Relaxed structures: P42/mnm IrO2(101) on P6/mmm ThIr5(10-10)

1 cell of IrO2(101) on 1 of ThIr5(10-10), with [010] along [0001]; the film is strained by −3.1% and −3.5% in the plane and +2.7% along its normal. The learned potential PET-MAD placed the film on the substrate, for up to three pairs of terminations. DFT then relaxed up to 6 Å on each side of the interface, with the rest of the substrate held and the rest of the film rigid, and the same atoms of each slab alone.

The interface (25 Ir, 20 O and 3 Th atoms), relaxed in r2SCAN+rVV10:
48
Lattice="4.3327 0 0 0 5.281 0 0 0 40.32" pbc="T T F"
Ir 0 5.269 7.421
Ir 2.167 1.244 7.904
Ir 2.167 4.019 7.901
Ir 0 2.629 8.069
Ir 2.167 2.639 10.054
Th 4.313 5.274 10.221
Ir 0.002 2.637 11.569
Ir 2.166 1.32 12.365
Ir 2.166 3.961 12.365
Ir 0 0 13.127
Th 0.028 2.647 14.621
Ir 2.167 5.228 14.681
Ir 4.32 0.04 16.145
Ir 2.172 1.417 16.909
Ir 2.179 4.093 17.105
Ir 4.312 2.64 17.635
Th 0.222 0.011 19.174
Ir 2.044 2.643 19.27
O 2.956 1.01 20.503
O 3.515 3.532 20.503
Ir 0.152 2.055 21.422
Ir 2.164 4.615 21.406
O 0.908 0.484 22.338
O 1.45 3.113 22.372
O 3.589 1.86 23.317
O 3.088 4.541 23.378
Ir 0.105 0.329 24.16
Ir 2.282 2.966 24.174
O 1.461 1.408 25.025
O 0.933 4.052 25.031
O 3.645 0.178 25.98
O 3.087 2.816 25.98
Ir 2.279 1.242 26.829
Ir 0.113 3.883 26.829
O 0.903 2.288 27.659
O 1.491 4.926 27.659
O 3.065 1.077 28.648
O 3.66 3.718 28.649
Ir 0.093 2.121 29.497
Ir 2.298 4.761 29.495
O 0.866 0.496 30.275
O 1.528 3.135 30.273
O 3.629 1.916 31.318
O 3.092 4.558 31.319
Ir 0.222 0.32 32.137
Ir 2.167 2.962 32.135
O 1.494 1.428 32.991
O 0.897 4.069 32.996

The strained slab of P42/mnm IrO2(101) alone (10 Ir and 20 O atoms), relaxed in r2SCAN+rVV10:
30
Lattice="4.3327 0 0 0 5.281 0 0 0 25.6" pbc="T T F"
O 3.102 0.924 6.674
O 3.647 3.564 6.674
Ir 0.04 2.056 7.493
Ir 2.377 4.696 7.494
O 0.951 0.467 8.315
O 1.466 3.108 8.315
O 3.673 1.859 9.322
O 3.077 4.5 9.322
Ir 0.146 0.273 10.129
Ir 2.271 2.913 10.129
O 1.488 1.34 10.996
O 0.929 3.981 10.996
O 3.661 0.119 11.954
O 3.089 2.759 11.954
Ir 2.291 1.179 12.8
Ir 0.126 3.82 12.8
O 0.915 2.224 13.63
O 1.504 4.863 13.63
O 3.077 1.014 14.619
O 3.672 3.654 14.62
Ir 0.105 2.057 15.467
Ir 2.31 4.697 15.466
O 0.878 0.433 16.246
O 1.54 3.072 16.244
O 3.641 1.853 17.289
O 3.105 4.494 17.289
Ir 0.234 0.256 18.108
Ir 2.18 2.898 18.106
O 1.506 1.365 18.962
O 0.91 4.005 18.967
